Relaxed structures from a DFT study of interstitial B at the coincidence interface of NiAl(110) with Si-terminated 3C-SiC(111)

They can include metastable forms and reference structures, such as a clean host or a free molecule. Learned potentials proposed many of the starting structures, and made any amorphous part.

A periodic cell (Al60BC56Ni60Si56), relaxed in r2SCAN with the first 48 atoms held:
233
Lattice="0 8.0993 0 -14.3177 0 0 -0.8607 0.5559 22.5271" pbc="T T T"
Ni -14.124 4.299 0.047
Ni -2.781 4.528 0.047
Al -9.763 6.338 0.011
Al -7.002 6.496 0.005
Ni -11.021 0.296 0.065
Ni -5.818 0.423 0.099
Ni -11.247 4.211 0.06
Ni -5.642 4.622 0.052
Ni -8.423 0.362 0.175
Si -0.983 2.911 19.941
Si -4.018 3.498 19.939
Si -2.995 0.574 19.981
Si -6.059 1.154 20.046
Si -12.248 2.318 19.992
Si -7.07 4.089 19.998
Si -10.185 4.643 19.998
Si -13.252 5.197 19.985
Si -1.98 5.768 19.963
Si -5.034 6.35 19.972
Si -8.126 6.944 19.963
Si -11.228 7.547 19.997
Si -14.271 8.115 19.969
Si -9.154 1.729 20.083
C -5.705 2.917 20.533
C -12.92 6.954 20.512
C -13.958 1.771 20.632
C -2.678 2.324 20.575
C -11.867 4.051 20.627
C -14.94 4.632 20.563
C -3.672 5.217 20.558
C -6.752 5.821 20.614
C -9.829 6.373 20.64
C -1.64 7.537 20.566
C -7.776 0.564 20.729
C -10.888 1.192 20.685
C -8.787 3.513 20.653
C -4.682 8.102 20.661
Ni -14.864 0.825 22.399
Ni -3.714 1.017 22.411
Al -13.605 2.851 22.443
Al -10.721 2.905 22.385
Al -2.242 3.004 22.447
Ni -9.293 4.966 22.406
Al -13.447 6.874 22.447
Al -7.948 3.015 22.503
Al -5.167 3.062 22.468
Al -2.092 6.977 22.46
Al -5.022 7.127 22.519
Al -1.278 0.378 1.84
Al -12.692 0.332 1.909
Al -4.182 0.423 1.941
Ni -14.182 2.372 1.925
Ni -2.78 2.428 1.884
Ni -5.647 2.452 1.937
Ni -14.104 6.423 1.863
Ni -11.239 6.395 1.928
Ni -2.698 6.471 1.934
Ni -11.27 2.331 1.978
Ni -8.471 2.387 1.976
Al -12.703 4.379 1.977
Al -9.838 4.389 1.987
Al -7.048 4.445 1.992
Al -1.284 4.426 1.958
Al -4.181 4.465 1.991
Ni -8.424 6.461 2.032
Ni -5.603 6.506 2.026
Al -9.847 0.352 2.095
Al -7.039 0.405 2.108
Ni -14.167 0.402 3.885
Ni -2.706 0.365 3.895
Al -1.312 2.4 3.945
Al -1.247 6.465 3.939
Ni -11.321 0.399 4.021
Ni -5.572 0.368 4.02
Al -12.739 2.397 3.978
Al -9.864 2.409 4.047
Al -7.011 2.42 4.045
Al -4.16 2.411 3.987
Ni -14.157 4.416 3.97
Ni -11.298 4.414 3.99
Ni -8.446 4.441 4.009
Ni -2.716 4.449 3.982
Ni -5.596 4.456 3.995
Al -9.887 6.446 4.05
Al -12.727 6.455 3.974
Al -4.135 6.467 3.99
Ni -8.445 0.382 4.114
Al -7.021 6.455 4.06
Al -1.277 0.387 5.926
Al -12.772 0.389 5.998
Al -4.112 0.384 5.974
Ni -14.194 2.426 5.98
Ni -11.326 2.412 6.046
Ni -2.721 2.429 6.033
Al -12.738 4.446 6.009
Al -4.158 4.422 5.992
Al -1.275 4.435 5.96
Ni -14.168 6.448 6.016
Ni -2.684 6.441 5.987
Ni -5.565 6.453 6.04
Al -9.901 0.386 6.069
Al -6.978 0.385 6.068
Ni -8.428 2.382 6.091
Ni -5.557 2.395 6.079
Al -9.878 4.441 6.056
Al -7.016 4.42 6.059
Ni -11.341 6.476 6.061
Ni -8.446 6.478 6.082
Ni -2.675 0.307 7.939
Ni -2.694 4.465 7.942
Ni -5.483 0.332 8.027
Ni -14.232 0.458 7.982
Al -12.81 2.444 8.017
Al -1.346 2.415 8.045
Ni -14.218 4.429 7.998
Al -4.092 6.429 8.014
Ni -11.363 0.442 8.066
Ni -8.413 0.381 8.065
Al -9.897 2.432 8.066
Al -6.961 2.397 8.14
Al -4.097 2.377 8.123
Ni -11.359 4.445 8.077
Ni -8.448 4.421 8.116
Ni -5.533 4.414 8.06
Al -6.989 6.44 8.078
Al -12.778 6.504 8.098
Al -9.903 6.475 8.074
Al -1.236 6.466 8.056
Al -4.056 0.322 10.015
Al -6.917 0.376 10.033
Al -1.32 0.404 10
Al -12.84 0.476 10.006
Al -9.88 0.475 10.001
Ni -14.317 2.497 10.049
Al -6.976 4.446 10.046
Al -4.09 4.389 10.004
Al -1.338 4.417 10.003
Al -12.821 4.518 10.005
Al -9.92 4.461 10.04
Ni -5.441 6.423 10.024
Ni -8.533 2.366 10.123
Ni -11.491 2.47 10.052
Ni -2.624 6.367 10.069
Ni -8.395 6.581 10.133
Ni -5.466 2.294 10.246
Ni -11.326 6.723 10.195
Ni -14.184 6.571 10.315
Ni -2.738 2.32 10.837
B -9.855 6.182 11.445
Si -12.211 2.283 12.298
Si -2.059 5.788 12.334
Si -5.108 6.341 12.317
Si -6.067 1.166 12.41
Si -9.128 1.72 12.364
Si -0.938 2.857 12.359
Si -13.307 5.227 12.411
Si -8.062 6.917 12.402
Si -11.292 7.481 12.436
Si -14.281 7.991 12.402
Si -3.023 0.542 12.468
Si -4.095 3.432 12.472
Si -7.137 4.021 12.471
Si -10.213 4.504 12.576
C -10.845 1.121 13.019
C -13.912 1.677 12.997
C -2.675 2.301 13.047
C -0.676 4.611 13.021
C -3.742 5.193 13.027
C -4.733 8.075 13.043
C -7.784 0.56 13.051
C -5.776 2.877 13.119
C -8.818 3.429 13.135
C -11.935 4.023 13.063
C -6.777 5.764 13.095
C -9.844 6.344 13.103
C -12.917 6.907 13.137
C -1.669 7.493 13.069
Si -10.862 1.133 14.936
Si -13.93 1.706 14.914
Si -2.684 2.302 14.95
Si -0.658 4.611 14.922
Si -3.723 5.195 14.929
Si -4.731 8.078 14.942
Si -7.791 0.559 14.956
Si -5.762 2.874 14.997
Si -8.821 3.439 15.013
Si -11.909 4.024 14.966
Si -6.774 5.773 14.97
Si -9.839 6.344 14.99
Si -12.911 6.919 14.995
Si -1.665 7.498 14.952
C -1.318 1.148 15.547
C -13.607 3.451 15.55
C -2.35 4.046 15.546
C -12.56 0.571 15.572
C -4.385 1.72 15.572
C -7.458 2.291 15.62
C -10.532 2.871 15.595
C -5.413 4.624 15.583
C -8.477 5.197 15.596
C -11.535 5.767 15.591
C -14.616 6.346 15.572
C -3.367 6.931 15.561
C -6.428 7.515 15.582
C -9.495 8.091 15.578
Si -1.322 1.154 17.444
Si -13.599 3.467 17.449
Si -2.342 4.054 17.437
Si -12.57 0.578 17.466
Si -4.385 1.727 17.472
Si -7.45 2.301 17.518
Si -10.525 2.88 17.5
Si -5.403 4.628 17.468
Si -8.471 5.198 17.485
Si -11.541 5.773 17.485
Si -14.611 6.356 17.464
Si -3.358 6.939 17.456
Si -6.421 7.523 17.473
Si -9.498 8.103 17.483
C -3.019 0.581 18.079
C -6.085 1.147 18.127
C -12.234 2.316 18.101
C -0.981 2.897 18.053
C -4.032 3.477 18.051
C -7.105 4.057 18.099
C -10.168 4.625 18.107
C -13.239 5.198 18.073
C -1.991 5.791 18.062
C -5.058 6.377 18.082
C -8.128 6.952 18.09
C -11.191 7.528 18.1
C -14.273 8.115 18.068
C -9.156 1.732 18.157

A periodic cell (Al60BC56Ni60Si56), relaxed in r2SCAN with the first 48 atoms held:
233
Lattice="0 8.0993 0 -14.3177 0 0 -0.8607 0.5559 22.5271" pbc="T T T"
Ni -14.124 4.299 0.047
Ni -2.781 4.528 0.047
Al -9.763 6.338 0.011
Al -7.002 6.496 0.005
Ni -11.021 0.296 0.065
Ni -5.818 0.423 0.099
Ni -11.247 4.211 0.06
Ni -5.642 4.622 0.052
Ni -8.423 0.362 0.175
Si -0.983 2.911 19.941
Si -4.018 3.498 19.939
Si -2.995 0.574 19.981
Si -6.059 1.154 20.046
Si -12.248 2.318 19.992
Si -7.07 4.089 19.998
Si -10.185 4.643 19.998
Si -13.252 5.197 19.985
Si -1.98 5.768 19.963
Si -5.034 6.35 19.972
Si -8.126 6.944 19.963
Si -11.228 7.547 19.997
Si -14.271 8.115 19.969
Si -9.154 1.729 20.083
C -5.705 2.917 20.533
C -12.92 6.954 20.512
C -13.958 1.771 20.632
C -2.678 2.324 20.575
C -11.867 4.051 20.627
C -14.94 4.632 20.563
C -3.672 5.217 20.558
C -6.752 5.821 20.614
C -9.829 6.373 20.64
C -1.64 7.537 20.566
C -7.776 0.564 20.729
C -10.888 1.192 20.685
C -8.787 3.513 20.653
C -4.682 8.102 20.661
Ni -14.864 0.825 22.399
Ni -3.714 1.017 22.411
Al -13.605 2.851 22.443
Al -10.721 2.905 22.385
Al -2.242 3.004 22.447
Ni -9.293 4.966 22.406
Al -13.447 6.874 22.447
Al -7.948 3.015 22.503
Al -5.167 3.062 22.468
Al -2.092 6.977 22.46
Al -5.022 7.127 22.519
Al -1.28 0.358 1.84
Al -12.689 0.309 1.905
Al -4.178 0.401 1.945
Ni -14.181 2.35 1.921
Ni -5.647 2.428 1.939
Ni -2.779 2.409 1.881
Ni -14.105 6.404 1.865
Ni -11.238 6.375 1.931
Ni -2.698 6.45 1.94
Ni -11.267 2.309 1.968
Ni -8.464 2.36 1.978
Al -12.701 4.356 1.976
Al -9.836 4.365 1.985
Al -7.044 4.421 1.991
Al -4.178 4.442 1.989
Al -1.283 4.403 1.958
Ni -8.417 6.432 2.029
Ni -5.598 6.482 2.032
Al -9.842 0.321 2.093
Al -7.035 0.373 2.113
Ni -14.164 0.345 3.879
Ni -2.702 0.311 3.904
Al -1.306 2.345 3.94
Al -1.242 6.411 3.944
Ni -11.315 0.343 4.011
Ni -5.565 0.312 4.033
Al -12.737 2.342 3.968
Al -9.862 2.353 4.036
Al -7.008 2.364 4.043
Al -4.15 2.357 3.984
Ni -14.153 4.364 3.967
Ni -11.294 4.354 3.991
Ni -8.443 4.379 4.003
Ni -5.589 4.397 3.991
Ni -2.713 4.395 3.983
Al -12.72 6.399 3.977
Al -9.882 6.39 4.049
Al -4.13 6.412 3.997
Ni -8.443 0.328 4.117
Al -7.019 6.399 4.069
Al -1.264 0.305 5.93
Al -12.766 0.306 5.987
Al -4.104 0.304 5.99
Ni -14.187 2.342 5.975
Ni -11.322 2.33 6.023
Ni -2.702 2.342 6.028
Al -4.151 4.342 5.997
Al -12.729 4.365 6.003
Al -1.264 4.352 5.956
Ni -14.158 6.363 6.019
Ni -5.549 6.381 6.048
Ni -2.678 6.356 5.997
Al -9.898 0.305 6.066
Al -6.977 0.3 6.074
Ni -8.435 2.309 6.08
Ni -5.547 2.315 6.052
Al -7.009 4.348 6.053
Al -9.874 4.363 6.051
Ni -11.324 6.39 6.081
Ni -8.458 6.406 6.098
Ni -2.67 4.365 7.942
Ni -2.649 8.291 7.943
Ni -14.203 0.342 7.994
Ni -11.36 0.341 8.031
Al -12.8 2.34 8.008
Ni -14.202 4.326 7.982
Al -4.097 6.324 8.04
Ni -5.483 0.236 8.056
Ni -8.432 0.278 8.081
Al -9.919 2.321 8.065
Al -6.966 2.275 8.083
Al -4.075 2.266 8.098
Al -1.326 2.307 8.061
Ni -8.454 4.303 8.097
Ni -5.528 4.296 8.065
Ni -11.349 4.35 8.073
Al -6.978 6.327 8.063
Al -12.765 6.394 8.1
Al -9.885 6.369 8.134
Al -1.218 6.361 8.056
Al -12.795 0.328 10.007
Al -6.936 0.302 10.014
Al -1.288 0.292 10.015
Ni -11.503 2.339 10.031
Al -6.997 4.195 9.998
Al -4.054 4.26 9.971
Al -1.302 4.318 9.999
Al -12.795 4.387 10.011
Al -9.912 4.353 10.049
Al -4.018 8.318 10.013
Al -9.909 0.288 10.054
Ni -8.548 2.216 10.061
Ni -14.277 2.385 10.076
Ni -5.461 6.291 10.118
Ni -2.604 6.269 10.061
Ni -5.484 2.161 10.175
Ni -11.355 6.511 10.195
Ni -8.293 6.467 10.175
Ni -14.145 6.418 10.315
Ni -2.704 2.249 10.822
B -6.883 5.761 11.462
Si -9.151 1.764 12.339
Si -12.207 2.303 12.309
Si -2.041 5.796 12.319
Si -6.085 1.179 12.385
Si -0.939 2.863 12.374
Si -4.083 3.441 12.448
Si -13.301 5.247 12.414
Si -5.024 6.387 12.366
Si -11.227 7.456 12.408
Si -14.27 8.015 12.418
Si -3.013 0.557 12.467
Si -7.166 3.991 12.537
Si -10.222 4.648 12.466
Si -8.275 6.988 12.45
C -10.851 1.14 13.012
C -13.912 1.696 13.007
C -11.927 4.048 13.045
C -0.677 4.621 13.021
C -3.731 5.197 13.037
C -7.794 0.597 13.051
C -2.679 2.313 13.054
C -5.769 2.897 13.107
C -8.854 3.479 13.112
C -6.794 5.817 13.101
C -9.873 6.358 13.15
C -12.906 6.935 13.126
C -1.667 7.501 13.067
C -4.736 8.107 13.053
Si -10.865 1.152 14.926
Si -13.929 1.722 14.92
Si -11.908 4.044 14.945
Si -0.657 4.622 14.923
Si -3.72 5.205 14.938
Si -7.804 0.585 14.956
Si -2.685 2.312 14.954
Si -5.767 2.89 14.998
Si -8.839 3.468 14.996
Si -6.79 5.797 14.982
Si -9.855 6.366 15.007
Si -12.909 6.935 14.987
Si -1.663 7.508 14.952
Si -4.736 8.095 14.952
C -1.32 1.158 15.549
C -13.606 3.466 15.55
C -2.352 4.056 15.548
C -12.561 0.585 15.573
C -4.39 1.736 15.573
C -7.466 2.316 15.612
C -10.537 2.89 15.589
C -5.422 4.644 15.573
C -8.478 5.215 15.602
C -11.548 5.779 15.604
C -14.617 6.358 15.57
C -3.37 6.944 15.561
C -6.436 7.533 15.577
C -9.499 8.117 15.593
Si -1.323 1.161 17.445
Si -13.599 3.476 17.447
Si -2.342 4.061 17.439
Si -12.57 0.586 17.465
Si -4.389 1.736 17.474
Si -7.455 2.313 17.514
Si -10.527 2.891 17.494
Si -5.408 4.639 17.468
Si -8.472 5.207 17.488
Si -11.548 5.78 17.487
Si -14.611 6.363 17.463
Si -3.359 6.947 17.457
Si -6.427 7.533 17.475
Si -9.501 8.118 17.486
C -4.035 3.486 18.048
C -3.022 0.589 18.079
C -6.089 1.156 18.124
C -12.234 2.324 18.1
C -0.982 2.903 18.053
C -7.106 4.065 18.101
C -10.17 4.634 18.107
C -13.243 5.204 18.078
C -1.993 5.798 18.061
C -5.061 6.385 18.08
C -8.131 6.961 18.091
C -11.193 7.536 18.102
C -14.274 8.122 18.069
C -9.157 1.745 18.159

A periodic cell (Al60BC56Ni60Si56), relaxed in r2SCAN with the first 48 atoms held:
233
Lattice="0 8.0993 0 -14.3177 0 0 -0.8607 0.5559 22.5271" pbc="T T T"
Ni -14.124 4.299 0.047
Ni -2.781 4.528 0.047
Al -9.763 6.338 0.011
Al -7.002 6.496 0.005
Ni -11.021 0.296 0.065
Ni -5.818 0.423 0.099
Ni -11.247 4.211 0.06
Ni -5.642 4.622 0.052
Ni -8.423 0.362 0.175
Si -0.983 2.911 19.941
Si -4.018 3.498 19.939
Si -2.995 0.574 19.981
Si -6.059 1.154 20.046
Si -12.248 2.318 19.992
Si -7.07 4.089 19.998
Si -10.185 4.643 19.998
Si -13.252 5.197 19.985
Si -1.98 5.768 19.963
Si -5.034 6.35 19.972
Si -8.126 6.944 19.963
Si -11.228 7.547 19.997
Si -14.271 8.115 19.969
Si -9.154 1.729 20.083
C -5.705 2.917 20.533
C -12.92 6.954 20.512
C -13.958 1.771 20.632
C -2.678 2.324 20.575
C -11.867 4.051 20.627
C -14.94 4.632 20.563
C -3.672 5.217 20.558
C -6.752 5.821 20.614
C -9.829 6.373 20.64
C -1.64 7.537 20.566
C -7.776 0.564 20.729
C -10.888 1.192 20.685
C -8.787 3.513 20.653
C -4.682 8.102 20.661
Ni -14.864 0.825 22.399
Ni -3.714 1.017 22.411
Al -13.605 2.851 22.443
Al -10.721 2.905 22.385
Al -2.242 3.004 22.447
Ni -9.293 4.966 22.406
Al -13.447 6.874 22.447
Al -7.948 3.015 22.503
Al -5.167 3.062 22.468
Al -2.092 6.977 22.46
Al -5.022 7.127 22.519
Al -1.291 0.366 1.839
Al -12.7 0.32 1.906
Al -4.189 0.412 1.942
Ni -14.193 2.36 1.919
Ni -5.655 2.439 1.94
Ni -2.79 2.417 1.881
Ni -14.114 6.412 1.864
Ni -11.246 6.387 1.93
Ni -2.708 6.458 1.937
Ni -11.277 2.32 1.971
Ni -8.473 2.378 1.976
Al -12.71 4.366 1.977
Al -9.847 4.377 1.985
Al -7.053 4.433 1.989
Al -1.294 4.412 1.957
Al -4.189 4.452 1.99
Ni -8.428 6.448 2.029
Ni -5.609 6.493 2.026
Al -9.851 0.337 2.093
Al -7.046 0.389 2.11
Ni -2.728 0.333 3.897
Ni -14.188 0.37 3.876
Al -1.333 2.368 3.94
Al -1.266 6.433 3.942
Ni -5.586 0.339 4.023
Ni -11.334 0.367 4.008
Al -12.759 2.365 3.966
Al -9.878 2.375 4.041
Al -4.175 2.381 3.99
Ni -14.18 4.384 3.964
Ni -11.311 4.379 3.99
Ni -8.458 4.397 3.997
Ni -5.611 4.423 3.994
Ni -2.738 4.419 3.982
Al -12.745 6.422 3.971
Al -9.9 6.412 4.046
Al -4.153 6.436 3.996
Ni -8.458 0.344 4.116
Al -7.026 2.386 4.051
Al -7.035 6.423 4.063
Al -1.304 0.339 5.924
Al -12.804 0.338 5.974
Al -4.137 0.339 5.986
Ni -14.227 2.377 5.968
Ni -11.356 2.363 6.025
Ni -2.745 2.382 6.036
Al -12.767 4.397 5.993
Al -9.9 4.395 6.043
Al -4.186 4.377 6.003
Al -1.302 4.386 5.96
Ni -14.194 6.397 6.017
Ni -5.588 6.416 6.046
Ni -2.712 6.39 5.998
Al -9.923 0.345 6.061
Al -7.005 0.344 6.078
Ni -8.452 2.34 6.1
Ni -5.579 2.349 6.083
Al -7.034 4.379 6.055
Ni -11.359 6.424 6.063
Ni -8.474 6.439 6.081
Ni -2.695 0.236 7.946
Ni -14.253 0.384 7.98
Ni -11.418 0.375 8.016
Al -12.856 2.375 7.987
Ni -14.24 4.366 7.989
Ni -2.722 4.409 7.954
Al -4.13 6.369 8.028
Ni -5.514 0.287 8.051
Ni -8.467 0.379 8.092
Al -7.007 2.343 8.14
Al -4.114 2.317 8.117
Al -1.371 2.349 8.05
Al -9.958 2.375 8.056
Ni -5.582 4.342 8.091
Ni -11.399 4.381 8.055
Ni -8.475 4.389 8.081
Al -12.813 6.431 8.087
Al -9.931 6.433 8.083
Al -7.011 6.399 8.065
Al -1.261 6.401 8.054
Al -9.985 0.307 10.023
Al -4.072 0.254 10.027
Al -1.335 0.329 10.009
Al -12.849 0.359 9.998
Ni -11.571 2.361 9.998
Al -4.121 4.318 10.011
Al -12.838 4.424 10.008
Al -1.353 4.353 10.001
Al -9.981 4.459 9.995
Ni -8.398 6.527 10.045
Al -6.969 0.302 10.051
Ni -8.65 2.243 10.125
Ni -14.336 2.422 10.058
Al -7.071 4.368 10.072
Ni -5.483 6.342 10.052
Ni -2.642 6.306 10.063
Ni -5.505 2.207 10.184
Ni -11.379 6.523 10.159
Ni -14.191 6.469 10.319
Ni -2.734 2.279 10.827
B -8.689 3.61 11.538
Si -12.187 2.281 12.282
Si -2.036 5.791 12.329
Si -5.089 6.356 12.33
Si -8.137 6.892 12.349
Si -6.055 1.167 12.393
Si -9.118 1.645 12.386
Si -0.92 2.855 12.361
Si -13.291 5.24 12.401
Si -11.197 7.424 12.384
Si -14.249 7.996 12.408
Si -3.002 0.546 12.47
Si -4.051 3.44 12.47
Si -10.234 4.678 12.508
Si -7.018 4.096 12.605
C -7.754 0.552 13.048
C -10.834 1.119 13.007
C -13.888 1.683 12.993
C -11.903 4.023 13.035
C -0.659 4.612 13.019
C -3.721 5.202 13.034
C -4.715 8.088 13.046
C -2.651 2.303 13.054
C -5.736 2.876 13.126
C -8.814 3.442 13.142
C -6.763 5.823 13.123
C -9.808 6.356 13.122
C -12.877 6.919 13.12
C -1.646 7.496 13.064
Si -10.846 1.137 14.927
Si -13.911 1.712 14.91
Si -11.887 4.032 14.947
Si -0.641 4.615 14.919
Si -3.704 5.202 14.933
Si -1.647 7.502 14.949
Si -4.716 8.086 14.944
Si -7.778 0.564 14.953
Si -2.665 2.306 14.955
Si -5.74 2.88 15.014
Si -8.808 3.46 15.023
Si -6.761 5.798 14.992
Si -9.824 6.356 14.991
Si -12.889 6.924 14.98
C -1.301 1.152 15.547
C -13.587 3.458 15.542
C -2.335 4.05 15.547
C -12.543 0.576 15.567
C -4.368 1.726 15.578
C -7.446 2.303 15.612
C -10.512 2.879 15.582
C -5.399 4.634 15.587
C -8.46 5.205 15.607
C -11.524 5.77 15.593
C -14.598 6.352 15.566
C -3.352 6.939 15.561
C -6.413 7.533 15.593
C -9.479 8.105 15.587
Si -1.311 1.157 17.443
Si -13.588 3.471 17.444
Si -2.331 4.058 17.438
Si -12.56 0.58 17.462
Si -4.375 1.731 17.477
Si -7.443 2.308 17.518
Si -10.515 2.885 17.497
Si -5.393 4.634 17.473
Si -8.463 5.202 17.492
Si -11.535 5.775 17.482
Si -14.6 6.359 17.46
Si -3.348 6.943 17.456
Si -6.413 7.532 17.48
Si -9.49 8.111 17.484
C -3.01 0.584 18.079
C -6.078 1.154 18.128
C -12.224 2.319 18.096
C -0.971 2.899 18.051
C -4.023 3.481 18.052
C -7.096 4.061 18.102
C -10.162 4.629 18.107
C -13.232 5.2 18.074
C -1.983 5.795 18.061
C -5.05 6.382 18.083
C -8.121 6.957 18.091
C -11.183 7.531 18.099
C -14.264 8.118 18.067
C -9.148 1.738 18.157

A periodic cell (Al60BC56Ni60Si56), relaxed in r2SCAN with the first 48 atoms held:
233
Lattice="0 8.0993 0 -14.3177 0 0 -0.8607 0.5559 22.5271" pbc="T T T"
Ni -14.124 4.299 0.047
Ni -2.781 4.528 0.047
Al -9.763 6.338 0.011
Al -7.002 6.496 0.005
Ni -11.021 0.296 0.065
Ni -5.818 0.423 0.099
Ni -11.247 4.211 0.06
Ni -5.642 4.622 0.052
Ni -8.423 0.362 0.175
Si -0.983 2.911 19.941
Si -4.018 3.498 19.939
Si -2.995 0.574 19.981
Si -6.059 1.154 20.046
Si -12.248 2.318 19.992
Si -7.07 4.089 19.998
Si -10.185 4.643 19.998
Si -13.252 5.197 19.985
Si -1.98 5.768 19.963
Si -5.034 6.35 19.972
Si -8.126 6.944 19.963
Si -11.228 7.547 19.997
Si -14.271 8.115 19.969
Si -9.154 1.729 20.083
C -5.705 2.917 20.533
C -12.92 6.954 20.512
C -13.958 1.771 20.632
C -2.678 2.324 20.575
C -11.867 4.051 20.627
C -14.94 4.632 20.563
C -3.672 5.217 20.558
C -6.752 5.821 20.614
C -9.829 6.373 20.64
C -1.64 7.537 20.566
C -7.776 0.564 20.729
C -10.888 1.192 20.685
C -8.787 3.513 20.653
C -4.682 8.102 20.661
Ni -14.864 0.825 22.399
Ni -3.714 1.017 22.411
Al -13.605 2.851 22.443
Al -10.721 2.905 22.385
Al -2.242 3.004 22.447
Ni -9.293 4.966 22.406
Al -13.447 6.874 22.447
Al -7.948 3.015 22.503
Al -5.167 3.062 22.468
Al -2.092 6.977 22.46
Al -5.022 7.127 22.519
Al -1.277 0.305 1.841
Al -12.68 0.254 1.896
Ni -14.178 2.301 1.917
Ni -5.632 2.366 1.942
Ni -2.776 2.351 1.879
Ni -11.232 6.313 1.924
Ni -14.105 6.354 1.861
Al -4.166 0.342 1.953
Ni -11.245 2.254 1.964
Ni -8.44 2.296 1.987
Al -12.696 4.289 1.978
Al -9.813 4.303 1.977
Al -1.276 4.341 1.957
Al -7.021 4.358 1.998
Al -4.171 4.378 1.991
Ni -8.387 6.369 2.021
Ni -5.572 6.428 2.037
Ni -2.695 6.391 1.956
Al -9.821 0.245 2.082
Al -7.01 0.299 2.115
Ni -14.151 0.191 3.871
Ni -2.687 0.173 3.925
Al -1.275 2.199 3.942
Al -1.233 6.265 3.948
Ni -11.289 0.191 3.978
Al -12.724 2.193 3.956
Al -9.836 2.201 4.029
Al -6.973 2.218 4.048
Al -4.131 2.215 3.989
Ni -14.147 4.228 3.982
Ni -11.259 4.202 3.979
Ni -8.409 4.219 4.011
Ni -5.555 4.248 4.012
Ni -2.694 4.237 3.983
Al -9.846 6.239 4.032
Al -12.694 6.251 3.956
Al -4.108 6.26 4.022
Ni -8.406 0.175 4.102
Ni -5.532 0.166 4.062
Al -6.986 6.247 4.071
Al -12.718 8.178 5.944
Al -1.227 8.177 5.943
Ni -14.141 2.113 6.006
Ni -11.3 2.106 6.004
Ni -2.662 2.106 6.003
Al -12.684 4.13 5.964
Al -9.831 4.14 6.038
Al -4.105 4.116 6.038
Al -1.254 4.115 5.976
Ni -14.121 6.108 5.988
Ni -2.644 6.144 6.015
Al -9.866 8.181 6.034
Al -4.061 8.168 6.031
Ni -8.397 2.089 6.059
Ni -5.512 2.075 6.063
Al -6.966 4.131 6.067
Ni -11.28 6.15 6.05
Ni -8.411 6.172 6.099
Ni -5.524 6.16 6.081
Al -6.952 8.173 6.078
Ni -14.1 4.058 7.93
Ni -14.093 8.011 7.918
Al -9.882 2.052 8.028
Ni -11.311 4.033 8.01
Ni -2.602 3.985 8.042
Al -1.186 6.021 8.035
Ni -2.57 8.02 8.023
Ni -8.424 8.128 8.04
Ni -11.314 8.166 7.999
Al -12.767 2.014 8.057
Al -6.975 2.016 8.084
Al -4.041 1.951 8.073
Al -1.192 1.952 8.066
Ni -5.511 3.997 8.1
Ni -8.421 4.056 8.1
Al -4.036 6.015 8.053
Al -12.659 6.07 8.074
Al -9.868 6.096 8.113
Al -6.944 6.057 8.135
Ni -5.483 8.043 8.071
Ni -11.387 2.041 10.043
Ni -8.56 1.967 10.037
Al -4.053 3.803 9.979
Al -1.118 3.873 9.97
Al -12.708 3.981 10.006
Al -9.876 4.048 10.024
Al -3.996 8.036 10.011
Al -1.107 7.961 10.003
Al -12.699 8.051 9.997
Al -9.876 8.097 10.017
Ni -5.586 1.824 10.069
Al -6.971 4.011 10.057
Ni -14.028 5.912 10.11
Ni -2.499 5.877 10.125
Al -6.964 8.021 10.064
Ni -2.529 1.787 10.19
Ni -5.297 6.057 10.171
Ni -8.421 6.161 10.156
Ni -11.255 6.124 10.322
Ni -14.063 1.86 10.819
B -3.886 5.294 11.47
Si -9.175 1.793 12.323
Si -13.326 5.293 12.344
Si -3.058 0.668 12.386
Si -6.127 1.257 12.351
Si -12.22 2.361 12.359
Si -10.259 4.723 12.445
Si -1.993 5.886 12.357
Si -8.207 6.947 12.405
Si -11.24 7.492 12.418
Si -14.298 8.15 12.45
Si -1.052 2.941 12.456
Si -4.141 3.488 12.514
Si -7.192 4.125 12.479
Si -5.265 6.49 12.454
C -7.823 0.625 13.021
C -10.882 1.179 13.007
C -13.959 1.803 13.05
C -11.959 4.108 13.039
C -0.7 4.691 13.041
C -1.701 7.601 13.046
C -4.766 8.186 13.049
C -2.742 2.389 13.092
C -5.821 2.966 13.112
C -8.891 3.526 13.071
C -3.764 5.308 13.095
C -6.853 5.843 13.147
C -9.876 6.417 13.138
C -12.953 6.997 13.078
Si -7.825 0.62 14.932
Si -10.886 1.191 14.927
Si -11.931 4.089 14.942
Si -0.677 4.676 14.942
Si -1.692 7.566 14.946
Si -4.764 8.151 14.95
Si -13.957 1.782 14.951
Si -2.728 2.36 14.983
Si -5.8 2.936 14.994
Si -8.867 3.508 14.963
Si -3.751 5.267 14.972
Si -6.82 5.832 15.002
Si -9.868 6.406 14.997
Si -12.938 6.982 14.963
C -12.589 0.627 15.565
C -1.346 1.206 15.557
C -4.424 1.78 15.591
C -7.496 2.353 15.598
C -10.562 2.928 15.581
C -13.627 3.517 15.561
C -2.377 4.109 15.557
C -5.438 4.681 15.591
C -8.51 5.243 15.611
C -11.574 5.825 15.587
C -14.641 6.412 15.565
C -3.391 7 15.565
C -6.457 7.576 15.585
C -9.519 8.154 15.587
Si -2.357 4.09 17.448
Si -12.583 0.609 17.464
Si -1.338 1.187 17.452
Si -4.409 1.761 17.482
Si -7.473 2.336 17.504
Si -10.54 2.914 17.489
Si -13.61 3.504 17.456
Si -5.42 4.66 17.477
Si -8.492 5.225 17.487
Si -11.562 5.807 17.478
Si -14.624 6.393 17.462
Si -3.373 6.978 17.463
Si -6.441 7.56 17.474
Si -9.512 8.14 17.481
C -3.034 0.613 18.084
C -6.105 1.178 18.129
C -12.246 2.344 18.099
C -0.993 2.927 18.054
C -4.045 3.507 18.056
C -7.119 4.084 18.101
C -10.188 4.654 18.107
C -13.255 5.229 18.077
C -2.003 5.825 18.063
C -5.072 6.408 18.083
C -8.143 6.98 18.091
C -11.204 7.557 18.098
C -14.286 8.145 18.07
C -9.17 1.764 18.157
